Relaxed structures: F-43m BeSe(110) on Fm-3m CaS(100)

5 cells of BeSe(110) on 6 of CaS(100), with [1-11] along [01-3]; the film is strained by +4.6% and −1.4% in the plane and −1.0% along its normal. The learned potential PET-MAD placed the film on the substrate, for up to three pairs of terminations. DFT then relaxed up to 6 Å on each side of the interface, with the rest of the substrate held and the rest of the film rigid, and the same atoms of each slab alone.

The interface (50 Be, 42 Ca, 42 S and 50 Se atoms), relaxed in r2SCAN+rVV10:
184
Lattice="4.0193 8.0386 0 -8.0386 8.0386 0 0 0 50.4" pbc="T T F"
S -2.006 2.008 7.001
S -6.026 6.027 7.001
S -2.006 6.027 7.001
S 2.013 6.027 7.001
S -6.026 10.046 7.001
S -2.006 10.046 7.001
Ca -4.016 4.017 7.082
Ca 0.003 4.017 7.082
Ca -8.035 8.036 7.082
Ca -4.016 8.036 7.082
Ca 0.003 8.036 7.082
Ca -4.016 12.055 7.082
Ca -2.007 2.009 9.841
Ca -6.027 6.028 9.841
Ca -2.007 6.028 9.841
Ca 2.012 6.028 9.841
Ca -6.027 10.047 9.841
Ca -2.007 10.047 9.841
S 0 -0.001 9.875
S -4.019 4.019 9.875
S 0 4.019 9.875
S -4.019 8.038 9.875
S 0 8.038 9.875
S -4.019 12.057 9.875
Ca 0 0 12.698
S -2.01 2.01 12.698
Ca -4.019 4.019 12.698
Ca 0 4.019 12.698
S -6.029 6.029 12.698
S -2.01 6.029 12.698
S 2.01 6.029 12.698
Ca -4.019 8.039 12.698
Ca 0 8.039 12.698
S -6.029 10.048 12.698
S -2.01 10.048 12.698
Ca -4.019 12.058 12.698
S 0 0 15.54
Ca -2.01 2.01 15.54
S -4.019 4.019 15.54
S 0 4.019 15.54
Ca -6.029 6.029 15.54
Ca -2.01 6.029 15.54
Ca 2.01 6.029 15.54
S -4.019 8.039 15.54
S 0 8.039 15.54
Ca -6.029 10.048 15.54
Ca -2.01 10.048 15.54
S -4.019 12.058 15.54
Ca 0 0 18.382
S -2.01 2.01 18.382
Ca -4.019 4.019 18.382
Ca 0 4.019 18.382
S -6.029 6.029 18.382
S -2.01 6.029 18.382
S 2.01 6.029 18.382
Ca -4.019 8.039 18.382
Ca 0 8.039 18.382
S -6.029 10.048 18.382
S -2.01 10.048 18.382
Ca -4.019 12.058 18.382
Ca 2.004 10.05 21.145
S -0.032 4.001 21.22
Ca -6.031 6.034 21.243
Ca -2.015 6.037 21.184
Ca 2.029 6.025 21.233
S -4.027 8.045 21.18
S 0.047 8.06 21.248
Ca -1.991 10.043 21.241
Ca -6.036 10.054 21.198
S -3.997 12.056 21.199
S 3.987 8.068 21.262
S 0.018 12.031 21.274
S -2.018 6.04 23.894
Ca -4.015 8.073 23.947
S -6.067 10.084 23.945
Ca 0.018 4.09 24.003
S 2.065 5.995 24.02
Ca -4.018 12.008 23.996
S -6.032 6.072 24.074
Ca -7.981 8.037 24.138
Ca 0.001 7.97 24.087
S -1.983 10.003 24.062
Ca -0.067 12.107 24.158
S -2.054 2.086 24.798
Be 2.124 9.531 26.828
Se 0.309 1.059 27.108
Se 1.002 7.579 27.085
Se -4.498 10.778 27.1
Se -1.297 12.364 27.144
Se -2.158 5.939 27.204
Be -6.6 10.859 27.568
Be -4.218 6.075 27.696
Be -1.034 7.697 27.666
Be -3.376 12.517 27.655
Se -2.522 2.723 28.829
Se 0.654 4.364 28.912
Be 1.632 6.395 28.864
Be -7.205 8 28.931
Be -3.941 9.612 28.942
Be -0.668 11.193 28.93
Se -4.183 14.039 28.95
Be -1.584 4.725 28.958
Se -4.986 7.623 28.98
Se -1.758 9.228 28.992
Se 1.071 7.572 30.734
Be 2.058 9.605 30.685
Se 0.254 1.155 30.755
Be 1.258 3.166 30.753
Se -2.144 5.962 30.779
Be -4.351 6.376 30.782
Be -1.137 7.975 30.778
Se -4.566 10.803 30.758
Se -1.336 12.404 30.752
Be -3.556 12.812 30.767
Se -2.553 2.763 32.55
Se 0.662 4.371 32.55
Be -1.548 4.773 32.55
Be 1.667 6.38 32.55
Se -4.965 7.586 32.55
Be -7.175 7.988 32.55
Se -1.749 9.194 32.55
Be -3.96 9.596 32.55
Be -0.744 11.203 32.55
Se -4.161 14.017 32.55
Se 0.261 1.155 34.354
Be 1.265 3.165 34.354
Se -2.151 5.978 34.354
Be -4.362 6.38 34.354
Se 1.064 7.586 34.354
Be -1.146 7.988 34.354
Be 2.069 9.596 34.354
Se -4.563 10.802 34.354
Se -1.347 12.409 34.354
Be -3.558 12.811 34.354
Se -2.553 2.763 36.158
Se 0.662 4.371 36.158
Be -1.548 4.773 36.158
Be 1.667 6.38 36.158
Se -4.965 7.586 36.158
Be -7.175 7.988 36.158
Se -1.749 9.194 36.158
Be -3.96 9.596 36.158
Be -0.744 11.203 36.158
Se -4.161 14.017 36.158
Se 0.261 1.155 37.961
Be 1.265 3.165 37.961
Se -2.151 5.978 37.961
Be -4.362 6.38 37.961
Se 1.064 7.586 37.961
Be -1.146 7.988 37.961
Be 2.069 9.596 37.961
Se -4.563 10.802 37.961
Se -1.347 12.409 37.961
Be -3.558 12.811 37.961
Be -1.547 4.77 39.743
Be 1.669 6.377 39.743
Be -7.174 7.985 39.743
Be -3.959 9.593 39.743
Be -0.743 11.2 39.743
Se -2.549 2.755 39.755
Se 0.667 4.363 39.755
Se -4.96 7.578 39.755
Se -1.745 9.186 39.755
Se -4.157 14.009 39.755
Se 0.256 1.163 41.556
Be 1.261 3.173 41.602
Se -2.155 5.986 41.556
Be -4.366 6.388 41.602
Se 1.06 7.593 41.556
Be -1.15 7.996 41.602
Be 2.065 9.604 41.602
Se -4.567 10.809 41.556
Se -1.352 12.417 41.556
Be -3.562 12.819 41.602
Be -1.381 4.44 42.887
Be 1.834 6.048 42.887
Be -7.008 7.655 42.887
Be -3.793 9.263 42.887
Be -0.577 10.871 42.887
Se -2.524 2.709 43.43
Se 0.691 4.316 43.43
Se -4.936 7.532 43.43
Se -1.72 9.139 43.43
Se -4.132 13.963 43.43

The strained slab of F-43m BeSe(110) alone (50 Be and 50 Se atoms), relaxed in r2SCAN+rVV10:
100
Lattice="4.0193 8.0386 0 -8.0386 8.0386 0 0 0 30.24" pbc="T T F"
Se 0.294 1.098 6.946
Se -2.117 5.924 6.946
Se 1.099 7.529 6.945
Se -4.529 10.746 6.947
Se -1.314 12.354 6.947
Be -4.19 6.047 7.49
Be -0.975 7.656 7.491
Be 2.241 9.261 7.49
Be -6.603 10.869 7.492
Be -3.386 12.477 7.49
Se -2.551 2.769 8.82
Se 0.663 4.377 8.82
Be -1.548 4.779 8.773
Be 1.669 6.386 8.773
Se -4.963 7.591 8.82
Be -7.173 7.994 8.773
Se -1.748 9.199 8.821
Be -3.959 9.601 8.774
Be -0.743 11.209 8.774
Se -4.159 14.023 8.82
Se 0.269 1.146 10.619
Be 1.27 3.161 10.634
Se -2.143 5.97 10.619
Be -4.357 6.377 10.634
Se 1.073 7.577 10.619
Be -1.141 7.985 10.634
Be 2.074 9.592 10.634
Se -4.555 10.793 10.62
Se -1.339 12.401 10.62
Be -3.553 12.808 10.634
Se -2.549 2.763 12.415
Se 0.667 4.37 12.415
Be -1.544 4.772 12.415
Be 1.671 6.38 12.415
Se -4.96 7.586 12.415
Be -7.171 7.988 12.415
Se -1.745 9.194 12.415
Be -3.956 9.595 12.415
Be -0.74 11.203 12.415
Se -4.157 14.017 12.415
Se 0.265 1.155 14.219
Be 1.27 3.165 14.219
Se -2.147 5.978 14.219
Be -4.357 6.38 14.219
Se 1.069 7.586 14.219
Be -1.142 7.988 14.219
Be 2.073 9.595 14.219
Se -4.559 10.801 14.219
Se -1.343 12.409 14.219
Be -3.554 12.811 14.219
Se -2.549 2.763 16.022
Se 0.667 4.37 16.022
Be -1.544 4.772 16.022
Be 1.671 6.38 16.022
Se -4.96 7.586 16.022
Be -7.171 7.988 16.022
Se -1.745 9.194 16.022
Be -3.956 9.595 16.022
Be -0.74 11.203 16.022
Se -4.157 14.017 16.022
Se 0.265 1.155 17.826
Be 1.27 3.165 17.826
Se -2.147 5.978 17.826
Be -4.357 6.38 17.826
Se 1.069 7.586 17.826
Be -1.142 7.988 17.826
Be 2.073 9.595 17.826
Se -4.559 10.801 17.826
Se -1.343 12.409 17.826
Be -3.554 12.811 17.826
Se -2.545 2.755 19.62
Se 0.671 4.363 19.62
Be -1.543 4.769 19.607
Be 1.673 6.377 19.607
Se -4.956 7.578 19.62
Be -7.17 7.985 19.607
Se -1.741 9.186 19.62
Be -3.954 9.593 19.607
Be -0.739 11.2 19.607
Se -4.152 14.009 19.62
Se 0.26 1.162 21.421
Se -2.151 5.986 21.421
Se 1.064 7.593 21.421
Se -4.563 10.809 21.421
Se -1.347 12.416 21.421
Be 1.265 3.173 21.467
Be -4.362 6.388 21.467
Be -1.146 7.996 21.467
Be 2.069 9.604 21.467
Be -3.558 12.819 21.467
Be -1.377 4.44 22.752
Be 1.839 6.047 22.752
Be -7.004 7.655 22.752
Be -3.788 9.263 22.752
Be -0.573 10.87 22.752
Se -2.52 2.708 23.295
Se 0.696 4.316 23.295
Se -4.931 7.531 23.295
Se -1.716 9.139 23.295
Se -4.128 13.962 23.295
